Relaxed point defects in ZrTi2O6 (P1)

Each is one defect in a periodic cell, named by the atoms that it adds and removes. Nearby atoms may have rearranged, and its site needn't be the most stable one. Unless it was free, the lattice is the bulk crystal's, which may come from another functional.

Zr in place of one O atom (O95Ti32Zr17, charge +6), loosely relaxed in r2SCAN:
144
Lattice="9.4365 -5.5436 0.0237 9.449 5.5445 0.0254 0.274 0.0124 14.9991" pbc="T T T"
Ti 7.137 -2.767 0.08
Zr 18.737 0.02 0.097
Zr 14.054 0.242 0.134
Ti 11.875 2.772 0.144
Ti 11.868 -2.973 0.185
Ti 7.157 2.529 0.264
O 10.893 -4.506 0.831
O 10.618 -1.783 0.813
O 5.861 -1.686 0.811
O 15.316 -1.773 0.865
O 11.088 1.052 0.902
O 15.733 1.1 0.857
O 10.512 3.812 0.855
O 6.249 1.024 1.008
O 13.119 -3.369 1.507
O 8.397 -3.333 1.519
O 13.189 2.196 1.49
O 8.43 2.18 1.601
O 3.717 -0.497 1.697
O 8.539 -0.5 1.721
O 17.813 -0.557 1.774
O 13.19 -0.523 1.817
Ti 4.849 -2.099 2.448
Ti 9.564 -2.165 2.466
Ti 14.339 -2.117 2.5
Ti 2.475 0.642 2.493
Ti 16.619 0.7 2.531
Ti 7.297 0.601 2.558
Ti 11.931 0.667 2.564
Ti 9.59 3.408 2.555
O 6.014 -0.576 3.225
O 10.733 -0.559 3.239
O 1.23 -0.549 3.213
O 6.094 -3.239 3.304
O 15.41 -0.535 3.256
O 10.81 -3.267 3.351
O 6.097 2.296 3.389
O 10.835 2.287 3.374
O 3.788 -1.791 4.049
O 3.448 1.085 4.033
O 8.179 -4.442 4.059
O 8.51 -1.794 4.069
O 13.229 -1.832 4.134
O 8.198 1.09 4.132
O 12.923 1.117 4.121
O 8.519 3.742 4.129
Ti 7.188 -2.873 4.913
Zr 9.656 -0.07 4.91
Zr 4.908 -0.031 4.853
Zr 9.601 5.493 4.944
Ti 11.913 -2.888 4.995
Zr 14.305 -0.095 4.957
Ti 7.185 2.692 4.999
Ti 11.968 2.688 5.02
O 6.196 1.156 5.841
O 15.634 1.15 5.817
O 10.961 -4.452 5.85
O 6.021 -1.7 5.87
O 10.707 -1.723 5.918
O 10.928 1.157 5.863
O 15.43 -1.707 5.965
O 10.735 3.841 5.958
O 3.853 -0.548 6.512
O 8.319 -3.205 6.573
O 8.569 -0.494 6.618
O 17.976 -0.53 6.647
O 8.315 2.343 6.645
O 13.064 2.331 6.618
O 13.043 -3.247 6.653
O 13.247 -0.528 6.671
Ti 4.83 -2.026 7.373
Ti 9.418 -2.012 7.416
Ti 14.167 -2.039 7.489
Zr 2.519 0.517 7.529
Zr 16.617 0.643 7.545
Zr 7.183 0.654 7.528
Ti 9.5 3.509 7.46
Zr 11.891 0.663 7.595
O 10.695 -3.229 8.237
O 6.046 -3.164 8.306
O 0.965 -0.423 8.44
O 5.734 -0.438 8.404
O 6.014 2.351 8.362
O 10.743 2.37 8.393
O 15.201 -0.456 8.513
O 10.507 -0.466 8.586
O 3.54 -1.494 8.942
O 8.338 -1.57 9.076
O 13.047 -1.635 9.123
O 8.299 3.907 9.14
O 8.215 -4.389 9.223
O 3.462 1.217 9.32
O 8.22 1.208 9.293
O 12.964 1.24 9.274
Ti 11.718 -2.846 9.628
Ti 7.062 -2.706 9.83
Ti 7.019 2.776 9.842
Ti 11.854 2.915 9.826
Ti 9.45 0.085 10.045
Ti 14.241 0.058 10.027
Ti 4.838 -0.052 10.052
Ti 18.879 -0.043 10.055
O 5.786 -1.672 10.754
O 10.551 3.969 10.779
O 15.09 -1.761 10.928
O 6.037 1.051 10.895
O 15.408 1.192 10.927
O 10.749 -4.436 10.959
O 10.949 -1.805 11.01
O 10.503 1.333 11.105
O 8.132 -3.112 11.398
O 12.708 2.557 11.527
O 3.701 -0.37 11.609
O 8.517 -0.442 11.645
O 13.091 -0.121 11.615
O 17.679 -0.45 11.722
O 7.92 2.47 11.657
Ti 11.892 1.102 12.441
Ti 16.721 1.072 12.431
Zr 9.661 3.253 12.441
Zr 12.584 -1.806 12.476
Ti 2.349 0.515 12.473
Ti 7.198 0.667 12.495
Zr 4.799 -2.159 12.582
Zr 9.458 -2.212 12.555
Zr 16.026 -1.787 12.72
O 11.027 -0.506 13.247
O 11.168 -3.137 13.274
O 6.003 -0.477 13.267
O 10.639 4.965 13.341
O 15.517 -0.044 13.427
O 6.386 -3.063 13.466
O 6.163 2.084 13.668
O 10.889 2.213 13.671
O 8.632 -4.127 13.795
O 3.624 1.246 13.798
O 8.438 1.159 13.949
O 13.258 1.494 13.853
O 8.334 3.842 14.069
O 3.752 -1.475 14.219
O 8.626 -1.531 14.246
O 13.337 -1.563 14.254
Zr 4.983 0.197 14.947
Zr 9.835 0.085 14.985

Zr in place of one O atom (O95Ti32Zr17, charge +3, atomic moments summing to 0.9 μB), loosely relaxed in r2SCAN:
144
Lattice="9.4365 -5.5436 0.0237 9.449 5.5445 0.0254 0.274 0.0124 14.9991" pbc="T T T"
Zr 9.31 -5.444 0.072
Ti 7.011 -2.907 0.101
Zr 9.403 0.097 0.126
Ti 7.153 2.622 0.145
Ti 11.832 2.75 0.093
Ti 11.885 -3 0.197
O 10.578 -1.768 0.812
O 5.809 -1.748 0.839
O 10.893 -4.458 0.931
O 15.297 -1.78 0.86
O 15.675 1 0.902
O 10.942 1.119 0.921
O 10.557 3.857 0.871
O 6.275 1.021 1.002
O 8.351 -3.361 1.513
O 13.089 -3.281 1.579
O 13.178 -0.476 1.638
O 8.408 2.188 1.558
O 13.045 2.312 1.595
O 3.756 -0.442 1.716
O 8.468 -0.54 1.837
O 17.856 -0.522 1.834
Ti 9.573 -2.172 2.457
Ti 4.794 -2.11 2.481
Ti 14.353 -2.098 2.538
Ti 2.509 0.664 2.519
Ti 11.974 0.68 2.473
Ti 9.59 3.402 2.501
Ti 7.225 0.656 2.58
Ti 16.637 0.699 2.562
O 1.274 -0.536 3.218
O 10.747 -0.536 3.207
O 6.092 -3.224 3.324
O 5.999 -0.55 3.268
O 15.388 -0.525 3.256
O 10.817 -3.241 3.376
O 6.109 2.309 3.387
O 10.817 2.312 3.382
O 8.187 -4.428 4.079
O 3.784 -1.765 4.094
O 8.539 -1.806 4.102
O 13.229 -1.778 4.092
O 3.481 1.11 4.07
O 8.215 1.115 4.137
O 12.929 1.11 4.07
O 8.531 3.755 4.121
Zr 9.659 -0.077 4.885
Zr 0.179 -0.039 4.886
Zr 4.92 -0.027 4.92
Ti 11.95 -2.854 5.002
Ti 7.193 -2.836 4.953
Zr 14.313 -0.047 4.972
Ti 7.257 2.694 5.033
Ti 11.951 2.674 4.986
O 10.951 -4.395 5.839
O 10.944 1.155 5.834
O 15.663 1.172 5.82
O 6.027 -1.684 5.91
O 10.744 -1.71 5.912
O 15.45 -1.704 5.918
O 6.238 1.157 5.863
O 10.763 3.852 5.899
O 8.35 -3.179 6.585
O 13.091 -3.211 6.612
O 3.85 -0.53 6.579
O 8.611 -0.495 6.624
O 13.237 -0.546 6.623
O 18.019 -0.512 6.622
O 13.094 2.339 6.606
O 8.365 2.355 6.641
Ti 9.587 3.526 7.442
Ti 4.801 -2.019 7.458
Ti 9.515 -2.022 7.455
Ti 14.273 -2.027 7.499
Zr 2.529 0.638 7.511
Zr 16.693 0.684 7.541
Zr 7.237 0.64 7.566
Zr 11.922 0.663 7.565
O 10.762 -3.192 8.333
O 6.07 -3.146 8.326
O 15.189 -0.39 8.333
O 10.8 2.391 8.347
O 1.072 -0.429 8.39
O 5.756 -0.387 8.437
O 6.124 2.394 8.358
O 10.529 -0.469 8.51
O 3.624 -1.562 9.03
O 8.376 -1.613 9.074
O 13.114 -1.637 9.106
O 8.43 3.934 9.059
O 8.271 -4.378 9.229
O 12.979 1.207 9.239
O 8.267 1.139 9.342
O 3.561 1.204 9.257
Ti 11.863 -2.844 9.801
Ti 7.252 2.801 9.833
Ti 7.105 -2.721 9.854
Ti 11.866 2.867 9.882
Ti 14.264 0.022 9.964
Ti 19.012 0.009 10.042
Ti 9.541 -0.068 10.07
Ti 4.832 0.019 10.092
O 15.417 -1.559 10.595
O 5.874 -1.586 10.737
O 10.559 3.901 10.787
O 10.818 -4.424 10.873
O 10.672 -1.746 10.943
O 10.656 1.16 10.916
O 15.427 1.192 10.899
O 5.906 1.25 11.061
O 8.007 -3.152 11.488
O 12.841 2.53 11.5
O 3.744 -0.345 11.633
O 13.295 -0.3 11.575
O 17.914 -0.331 11.639
O 8.448 -0.449 11.666
O 7.821 2.552 11.736
Zr 14.919 -2.33 12.369
Ti 16.636 0.808 12.368
Zr 4.895 -2.156 12.498
Zr 12.054 -1.518 12.523
Ti 2.45 0.72 12.456
Ti 7.273 0.721 12.508
Ti 11.867 1.156 12.455
Zr 9.501 3.487 12.54
Zr 9.244 -2.25 12.702
O 15.601 -0.562 13.225
O 6.088 -0.54 13.252
O 1.195 -0.367 13.3
O 10.596 -0.393 13.334
O 11.002 -3.138 13.386
O 6.157 -3.401 13.539
O 10.926 2.452 13.553
O 8.491 -4.135 13.826
O 6.144 1.966 13.751
O 8.472 1.268 13.933
O 13.394 -1.793 14.038
O 3.562 1.122 14.004
O 13.083 1.171 13.981
O 3.859 -1.62 14.202
O 8.492 3.974 14.29
O 8.401 -1.537 14.353
Zr 14.483 0.016 14.915
Zr 5.062 0.11 14.943

Zr in place of one O atom (O95Ti32Zr17, charge +5, atomic moments summing to 0.7 μB), relaxed in r2SCAN:
144
Lattice="9.4365 -5.5436 0.0237 9.449 5.5445 0.0254 0.274 0.0124 14.9991" pbc="T T T"
Ti 7.119 -2.771 0.088
Zr 18.773 0.034 0.063
Zr 14.04 0.206 0.124
Ti 11.875 2.764 0.142
Ti 11.873 -2.934 0.183
Ti 7.155 2.542 0.245
O 10.895 -4.491 0.843
O 10.602 -1.767 0.832
O 5.849 -1.684 0.817
O 10.517 3.815 0.844
O 15.31 -1.764 0.863
O 11.076 1.054 0.909
O 15.709 1.099 0.859
O 6.236 1.038 0.996
O 13.113 -3.36 1.523
O 8.371 -3.308 1.535
O 13.173 2.207 1.503
O 8.417 2.202 1.6
O 3.709 -0.49 1.704
O 8.529 -0.484 1.737
O 13.183 -0.52 1.825
O 17.826 -0.535 1.755
Ti 9.557 -2.154 2.47
Ti 4.847 -2.099 2.451
Ti 14.338 -2.117 2.5
Ti 2.472 0.659 2.488
Ti 16.622 0.701 2.518
Ti 9.589 3.423 2.546
Ti 7.282 0.621 2.555
Ti 11.924 0.674 2.571
O 6.007 -0.562 3.227
O 1.226 -0.536 3.209
O 6.092 -3.23 3.309
O 10.727 -0.548 3.254
O 15.412 -0.531 3.256
O 10.806 -3.254 3.355
O 6.097 2.301 3.39
O 10.837 2.304 3.364
O 3.446 1.088 4.04
O 8.174 -4.443 4.057
O 3.786 -1.786 4.057
O 8.507 -1.794 4.082
O 13.233 -1.83 4.133
O 8.198 1.093 4.129
O 12.924 1.117 4.123
O 8.515 3.746 4.12
Ti 7.19 -2.874 4.929
Zr 9.637 -0.079 4.926
Zr 4.9 -0.032 4.863
Zr 9.599 5.496 4.941
Ti 11.915 -2.884 4.997
Zr 14.304 -0.099 4.956
Ti 7.191 2.693 5.006
Ti 11.964 2.692 5.017
O 10.949 -4.436 5.847
O 15.63 1.15 5.816
O 6.201 1.15 5.839
O 6.016 -1.701 5.874
O 10.716 -1.727 5.927
O 10.925 1.156 5.851
O 10.734 3.842 5.946
O 15.428 -1.714 5.964
O 3.849 -0.541 6.531
O 8.325 -3.216 6.579
O 13.044 -3.24 6.647
O 8.576 -0.518 6.633
O 17.968 -0.541 6.635
O 8.323 2.333 6.637
O 13.061 2.332 6.617
O 13.249 -0.537 6.674
Ti 4.824 -2.027 7.388
Ti 9.458 -2.045 7.448
Ti 14.169 -2.048 7.509
Zr 2.503 0.536 7.533
Zr 7.196 0.633 7.525
Zr 16.617 0.639 7.541
Ti 9.504 3.504 7.466
Zr 11.89 0.658 7.581
O 6.042 -3.171 8.304
O 10.706 -3.243 8.287
O 5.752 -0.456 8.407
O 0.957 -0.43 8.42
O 6.031 2.339 8.356
O 10.752 2.366 8.38
O 15.194 -0.455 8.493
O 10.513 -0.473 8.559
O 3.558 -1.536 8.957
O 8.357 -1.599 9.087
O 8.306 3.886 9.119
O 8.2 -4.399 9.221
O 13.068 -1.664 9.151
O 3.496 1.167 9.282
O 8.245 1.171 9.286
O 12.96 1.21 9.273
Ti 11.758 -2.877 9.722
Ti 7.059 -2.712 9.83
Ti 7.055 2.736 9.838
Ti 11.862 2.883 9.837
Ti 4.843 -0.043 10.048
Ti 14.242 0.03 10.023
Ti 18.876 -0.042 10.048
Ti 9.481 0.035 10.052
O 5.797 -1.677 10.759
O 10.551 3.957 10.753
O 10.697 -4.449 10.917
O 15.153 -1.755 10.885
O 6.06 1.052 10.887
O 15.408 1.18 10.922
O 10.881 -1.759 10.998
O 10.54 1.297 11.069
O 8.129 -3.103 11.401
O 12.709 2.542 11.538
O 3.719 -0.37 11.606
O 13.102 -0.155 11.621
O 8.502 -0.431 11.655
O 17.684 -0.434 11.721
O 7.971 2.468 11.651
Zr 12.566 -1.868 12.449
Ti 2.387 0.604 12.412
Ti 11.892 1.064 12.448
Ti 16.715 1.094 12.429
Zr 9.698 3.289 12.447
Ti 7.204 0.681 12.499
Zr 4.79 -2.151 12.571
Zr 9.446 -2.186 12.567
Zr 6.626 3.761 12.653
O 11.116 -3.123 13.323
O 1.204 -0.522 13.278
O 5.993 -0.455 13.273
O 10.983 -0.491 13.253
O 15.516 -0.053 13.416
O 6.369 -3.055 13.462
O 6.17 2.117 13.646
O 10.896 2.221 13.661
O 8.602 -4.122 13.814
O 3.623 1.274 13.815
O 13.249 1.472 13.864
O 8.423 1.159 13.971
O 8.353 3.857 14.068
O 3.756 -1.48 14.224
O 13.31 -1.575 14.269
O 8.6 -1.524 14.266
Zr 9.825 0.089 14.989
Zr 4.958 0.205 14.955

Ti in place of one O atom (O95Ti33Zr16, charge +2), loosely relaxed in r2SCAN:
144
Lattice="9.4365 -5.5436 0.0237 9.449 5.5445 0.0254 0.274 0.0124 14.9991" pbc="T T T"
Zr 9.335 -5.459 0.045
Ti 7.021 -2.892 0.08
Zr 9.444 0.072 0.075
Ti 7.137 2.653 0.102
Ti 11.831 2.733 0.06
Ti 11.879 -2.957 0.161
O 10.568 -1.76 0.815
O 15.273 -1.763 0.848
O 5.81 -1.738 0.834
O 10.902 -4.454 0.905
O 15.66 1.022 0.9
O 10.941 1.119 0.922
O 10.556 3.845 0.853
O 6.256 1.05 0.966
O 8.339 -3.329 1.53
O 13.076 -3.265 1.569
O 8.377 2.237 1.563
O 13.042 2.319 1.597
O 13.166 -0.473 1.663
O 3.746 -0.436 1.715
O 8.481 -0.496 1.814
O 17.853 -0.498 1.813
Ti 4.795 -2.106 2.465
Ti 9.554 -2.147 2.462
Ti 14.327 -2.086 2.53
Ti 2.496 0.685 2.505
Ti 7.221 0.688 2.548
Ti 11.957 0.701 2.481
Ti 9.58 3.416 2.482
Ti 16.632 0.716 2.555
O 1.26 -0.511 3.209
O 10.735 -0.515 3.223
O 6.089 -3.207 3.331
O 5.993 -0.518 3.251
O 15.38 -0.506 3.254
O 10.811 -3.222 3.369
O 6.106 2.337 3.372
O 10.816 2.332 3.376
O 8.179 -4.425 4.083
O 3.783 -1.76 4.093
O 8.524 -1.792 4.104
O 13.224 -1.771 4.102
O 3.474 1.118 4.068
O 8.205 1.124 4.125
O 12.925 1.119 4.08
O 8.525 3.77 4.113
Zr 9.638 -0.068 4.898
Zr 0.168 -0.04 4.893
Zr 4.904 -0.036 4.914
Ti 7.187 -2.833 4.971
Ti 11.938 -2.849 5.005
Zr 14.305 -0.05 4.977
Ti 7.249 2.709 5.019
Ti 11.947 2.684 4.986
O 10.944 -4.388 5.837
O 6.219 1.172 5.839
O 10.938 1.161 5.831
O 15.653 1.176 5.827
O 6.027 -1.675 5.91
O 10.735 -1.706 5.916
O 15.454 -1.688 5.929
O 10.756 3.856 5.894
O 8.346 -3.178 6.597
O 13.082 -3.193 6.623
O 3.85 -0.517 6.596
O 8.601 -0.493 6.643
O 13.239 -0.534 6.641
O 18.012 -0.504 6.631
O 8.362 2.362 6.627
O 13.09 2.354 6.612
Ti 4.795 -2.015 7.487
Ti 9.519 -2.025 7.475
Ti 14.278 -2.02 7.525
Zr 2.524 0.655 7.515
Zr 7.216 0.665 7.544
Ti 9.588 3.527 7.455
Zr 11.921 0.68 7.571
Zr 16.669 0.675 7.556
O 6.076 -3.14 8.334
O 10.771 -3.185 8.358
O 1.07 -0.425 8.383
O 5.763 -0.384 8.443
O 15.176 -0.387 8.373
O 6.125 2.396 8.367
O 10.804 2.395 8.353
O 10.535 -0.47 8.511
O 13.14 -1.666 9.145
O 3.646 -1.598 9.058
O 8.405 -1.641 9.107
O 8.439 3.916 9.064
O 8.262 -4.401 9.234
O 8.27 1.12 9.303
O 3.564 1.187 9.264
O 12.976 1.176 9.254
Ti 11.87 -2.853 9.85
Ti 7.126 -2.741 9.872
Ti 7.261 2.793 9.872
Ti 11.891 2.813 9.921
Ti 14.24 -0.016 10.031
Ti 4.84 0.019 10.101
Ti 9.546 -0.038 10.074
Ti 19.004 -0.017 10.051
O 15.46 -1.555 10.65
O 5.896 -1.58 10.747
O 10.593 3.898 10.781
O 10.808 -4.438 10.868
O 10.7 1.142 10.918
O 15.406 1.181 10.94
O 10.722 -1.741 10.976
O 5.879 1.316 11.069
O 8.03 -3.177 11.493
O 12.84 2.458 11.541
O 3.752 -0.36 11.627
O 13.237 -0.429 11.631
O 17.921 -0.361 11.648
O 8.023 2.435 11.631
O 8.456 -0.435 11.665
Zr 14.677 -2.29 12.336
Ti 2.462 0.732 12.442
Ti 16.639 0.774 12.388
Zr 4.892 -2.161 12.491
Ti 12.004 -1.671 12.487
Ti 7.277 0.764 12.503
Ti 11.937 0.949 12.472
Zr 9.566 3.443 12.529
Zr 9.275 -2.226 12.68
O 15.558 -0.557 13.234
O 6.083 -0.501 13.25
O 1.237 -0.383 13.296
O 10.699 -0.429 13.305
O 10.997 -3.15 13.387
O 6.192 -3.363 13.523
O 10.965 2.366 13.526
O 6.178 2.089 13.669
O 8.493 -4.158 13.844
O 8.461 1.247 13.949
O 13.256 -1.738 14.02
O 3.614 1.161 13.959
O 13.126 1.195 13.989
O 3.857 -1.614 14.197
O 8.431 -1.537 14.35
O 8.51 3.962 14.257
Zr 14.473 0.004 14.93
Zr 5.048 0.105 14.941

Ti in place of one O atom (O95Ti33Zr16, charge +4), loosely relaxed in r2SCAN:
144
Lattice="9.4365 -5.5436 0.0237 9.449 5.5445 0.0254 0.274 0.0124 14.9991" pbc="T T T"
Zr 9.326 -5.462 0.06
Ti 7.059 -2.908 0.101
Zr 9.451 0.048 0.107
Ti 7.153 2.637 0.144
Ti 11.879 2.757 0.133
Ti 11.877 -2.963 0.154
O 10.581 -1.763 0.808
O 15.283 -1.765 0.834
O 5.841 -1.749 0.828
O 10.91 -4.45 0.883
O 15.694 1.005 0.91
O 10.947 1.127 0.911
O 10.565 3.851 0.858
O 6.258 1.043 0.999
O 8.36 -3.345 1.522
O 13.075 -3.255 1.555
O 13.18 -0.459 1.615
O 8.389 2.222 1.573
O 13.058 2.329 1.596
O 3.764 -0.433 1.696
O 8.472 -0.517 1.806
O 17.863 -0.514 1.825
Ti 9.569 -2.157 2.477
Ti 4.837 -2.086 2.488
Ti 14.337 -2.086 2.52
Ti 2.514 0.679 2.485
Ti 11.976 0.68 2.47
Ti 9.59 3.414 2.5
Ti 7.229 0.678 2.562
Ti 16.646 0.697 2.568
O 1.277 -0.516 3.202
O 10.738 -0.527 3.207
O 6.1 -3.212 3.334
O 5.998 -0.532 3.26
O 15.386 -0.516 3.252
O 10.813 -3.234 3.374
O 6.105 2.331 3.377
O 10.82 2.322 3.38
O 8.19 -4.421 4.088
O 3.793 -1.759 4.088
O 8.537 -1.792 4.103
O 13.225 -1.765 4.088
O 3.478 1.12 4.053
O 8.207 1.124 4.136
O 12.927 1.116 4.068
O 8.534 3.769 4.121
Zr 9.653 -0.06 4.893
Zr 0.195 -0.027 4.883
Zr 4.909 -0.019 4.918
Ti 11.948 -2.854 4.99
Ti 7.195 -2.832 4.971
Zr 14.312 -0.039 4.966
Ti 7.254 2.705 5.012
Ti 11.952 2.684 4.977
O 10.946 1.164 5.835
O 15.661 1.181 5.831
O 10.958 -4.383 5.85
O 6.029 -1.671 5.913
O 10.749 -1.699 5.919
O 15.458 -1.683 5.934
O 6.225 1.175 5.857
O 10.757 3.854 5.896
O 8.349 -3.171 6.604
O 13.096 -3.202 6.616
O 3.848 -0.518 6.588
O 8.616 -0.481 6.642
O 13.257 -0.533 6.638
O 18.023 -0.496 6.626
O 13.093 2.345 6.612
O 8.36 2.368 6.635
Ti 9.532 -2.013 7.45
Ti 9.572 3.542 7.43
Ti 4.799 -2.013 7.457
Ti 14.283 -2.029 7.481
Zr 2.536 0.658 7.53
Zr 16.68 0.683 7.548
Zr 7.218 0.659 7.557
Zr 11.923 0.667 7.562
O 6.068 -3.142 8.332
O 10.774 -3.172 8.359
O 1.065 -0.413 8.393
O 15.184 -0.379 8.399
O 6.119 2.403 8.373
O 10.797 2.397 8.351
O 10.535 -0.461 8.532
O 5.759 -0.385 8.451
O 3.621 -1.575 9.038
O 8.397 -1.61 9.107
O 13.118 -1.638 9.12
O 8.416 3.942 9.069
O 8.254 -4.368 9.241
O 8.259 1.145 9.335
O 3.554 1.206 9.294
O 12.96 1.184 9.269
Ti 11.869 -2.823 9.833
Ti 7.118 -2.711 9.839
Ti 7.235 2.82 9.861
Ti 11.845 2.863 9.865
Ti 14.217 -0.032 9.981
Ti 19.005 0.019 10.035
Ti 4.828 0.003 10.107
Ti 9.529 -0.028 10.065
O 5.867 -1.599 10.744
O 15.368 -1.596 10.672
O 10.584 3.915 10.783
O 10.788 -4.406 10.894
O 10.721 -1.753 11.001
O 15.342 1.135 10.96
O 10.662 1.18 10.953
O 5.863 1.258 11.107
O 7.937 -3.182 11.505
O 12.837 2.473 11.532
O 3.732 -0.383 11.631
O 13.112 -0.394 11.641
O 17.899 -0.361 11.628
O 8.48 -0.466 11.67
O 7.924 2.46 11.68
Zr 14.753 -2.417 12.39
Ti 16.592 0.748 12.375
Zr 4.94 -2.186 12.511
Ti 12.01 -1.562 12.505
Ti 2.457 0.713 12.45
Ti 7.308 0.715 12.52
Ti 11.866 1.212 12.482
Zr 9.485 3.491 12.506
Zr 9.268 -2.302 12.63
O 15.551 -0.622 13.219
O 11.047 -3.113 13.345
O 6.113 -0.569 13.255
O 1.221 -0.377 13.291
O 10.761 -0.398 13.294
O 10.929 2.414 13.52
O 15.593 2.074 13.601
O 6.181 1.976 13.733
O 8.508 -4.165 13.815
O 3.617 1.149 13.944
O 13.287 -1.766 13.954
O 8.486 1.219 13.955
O 13.082 1.206 13.967
O 3.865 -1.624 14.189
O 8.472 -1.574 14.306
O 8.501 3.958 14.267
Zr 14.51 0.046 14.892
Zr 5.074 0.107 14.929

Ti in place of one O atom (O95Ti33Zr16, charge +6), loosely relaxed in r2SCAN:
144
Lattice="9.4365 -5.5436 0.0237 9.449 5.5445 0.0254 0.274 0.0124 14.9991" pbc="T T T"
Ti 7.098 -2.836 0.094
Zr 9.385 0.147 0.149
Zr 18.711 0.094 0.145
Ti 11.883 2.789 0.141
Ti 11.887 -3.002 0.164
Ti 7.159 2.622 0.184
O 10.603 -1.78 0.775
O 15.283 -1.763 0.837
O 5.855 -1.725 0.824
O 10.914 -4.47 0.869
O 15.746 1.035 0.872
O 11.008 1.105 0.858
O 10.565 3.845 0.878
O 6.302 1.022 0.998
O 8.415 -3.393 1.49
O 13.122 -3.324 1.513
O 8.468 2.131 1.525
O 13.135 2.243 1.532
O 3.753 -0.478 1.699
O 13.165 -0.518 1.658
O 8.476 -0.557 1.815
O 17.839 -0.563 1.851
Ti 9.593 -2.186 2.454
Ti 4.832 -2.11 2.471
Ti 14.334 -2.122 2.533
Ti 2.508 0.641 2.497
Ti 11.955 0.678 2.483
Ti 9.595 3.387 2.52
Ti 7.233 0.64 2.588
Ti 16.634 0.685 2.576
O 1.273 -0.551 3.211
O 10.745 -0.552 3.183
O 15.379 -0.535 3.241
O 6.111 -3.239 3.31
O 6.003 -0.57 3.256
O 10.823 -3.271 3.371
O 6.123 2.3 3.373
O 10.835 2.28 3.362
O 3.48 1.092 4.043
O 8.191 -4.446 4.083
O 3.796 -1.797 4.068
O 8.546 -1.82 4.088
O 13.23 -1.812 4.095
O 8.218 1.107 4.136
O 12.929 1.094 4.059
O 8.543 3.739 4.131
Ti 7.195 -2.853 4.939
Zr 9.67 -0.084 4.871
Zr 0.199 -0.048 4.899
Zr 4.912 -0.04 4.907
Ti 11.941 -2.893 5.008
Zr 14.31 -0.066 4.967
Ti 7.246 2.691 5.024
Ti 11.963 2.658 4.999
O 10.948 1.135 5.838
O 15.661 1.157 5.819
O 10.978 -4.432 5.87
O 6.023 -1.7 5.897
O 10.73 -1.725 5.915
O 15.447 -1.704 5.94
O 6.229 1.15 5.854
O 10.751 3.825 5.913
O 3.84 -0.557 6.547
O 8.335 -3.188 6.594
O 13.087 -3.244 6.633
O 13.233 -0.556 6.626
O 8.6 -0.48 6.622
O 18.022 -0.508 6.637
O 13.087 2.312 6.609
O 8.343 2.355 6.655
Ti 4.804 -2.032 7.418
Ti 9.458 -1.991 7.408
Ti 9.551 3.535 7.434
Ti 14.237 -2.036 7.478
Zr 2.563 0.583 7.55
Zr 16.664 0.66 7.548
Zr 11.909 0.64 7.577
Zr 7.211 0.668 7.562
O 6.055 -3.156 8.318
O 10.747 -3.192 8.303
O 1.055 -0.436 8.431
O 5.735 -0.388 8.429
O 15.158 -0.387 8.405
O 6.087 2.391 8.36
O 10.77 2.377 8.359
O 10.517 -0.483 8.564
O 3.582 -1.521 8.989
O 8.359 -1.579 9.081
O 13.048 -1.612 9.093
O 8.375 3.948 9.097
O 8.259 -4.375 9.23
O 12.939 1.204 9.273
O 3.503 1.259 9.343
O 8.243 1.18 9.373
Ti 11.746 -2.805 9.712
Ti 7.094 -2.703 9.812
Ti 7.162 2.823 9.842
Ti 11.81 2.914 9.836
Ti 14.197 -0.01 9.969
Ti 4.824 -0.024 10.08
Ti 9.506 0.009 10.075
Ti 18.981 0.006 10.058
O 15.235 -1.646 10.649
O 5.851 -1.622 10.743
O 10.552 3.914 10.832
O 10.812 -4.386 10.927
O 15.372 1.128 10.955
O 5.905 1.165 11.039
O 10.627 1.221 10.992
O 10.805 -1.741 11.056
O 8.019 -3.157 11.438
O 12.857 2.514 11.47
O 3.708 -0.385 11.625
O 13.146 -0.424 11.649
O 8.491 -0.451 11.68
O 17.892 -0.349 11.667
O 7.705 2.615 11.768
Ti 16.661 0.875 12.354
Ti 11.908 1.297 12.445
Zr 4.917 -2.158 12.542
Ti 2.384 0.564 12.496
Ti 7.231 0.713 12.479
Zr 9.275 -2.281 12.629
Zr 15.023 -2.119 12.557
Ti 12 -1.441 12.621
Zr 9.431 3.433 12.557
O 11.164 -3.071 13.232
O 6.093 -0.529 13.261
O 1.182 -0.439 13.348
O 15.629 -0.442 13.34
O 10.841 -0.312 13.338
O 6.281 -3.303 13.524
O 10.979 2.451 13.521
O 8.603 -4.089 13.797
O 6.151 1.967 13.762
O 13.353 -1.76 13.944
O 3.579 1.13 13.905
O 8.529 1.32 13.867
O 13.197 1.296 13.874
O 3.852 -1.573 14.201
O 8.516 -1.495 14.297
O 8.47 3.979 14.289
Zr 5.054 0.141 14.947
Zr 14.46 0.128 15.034
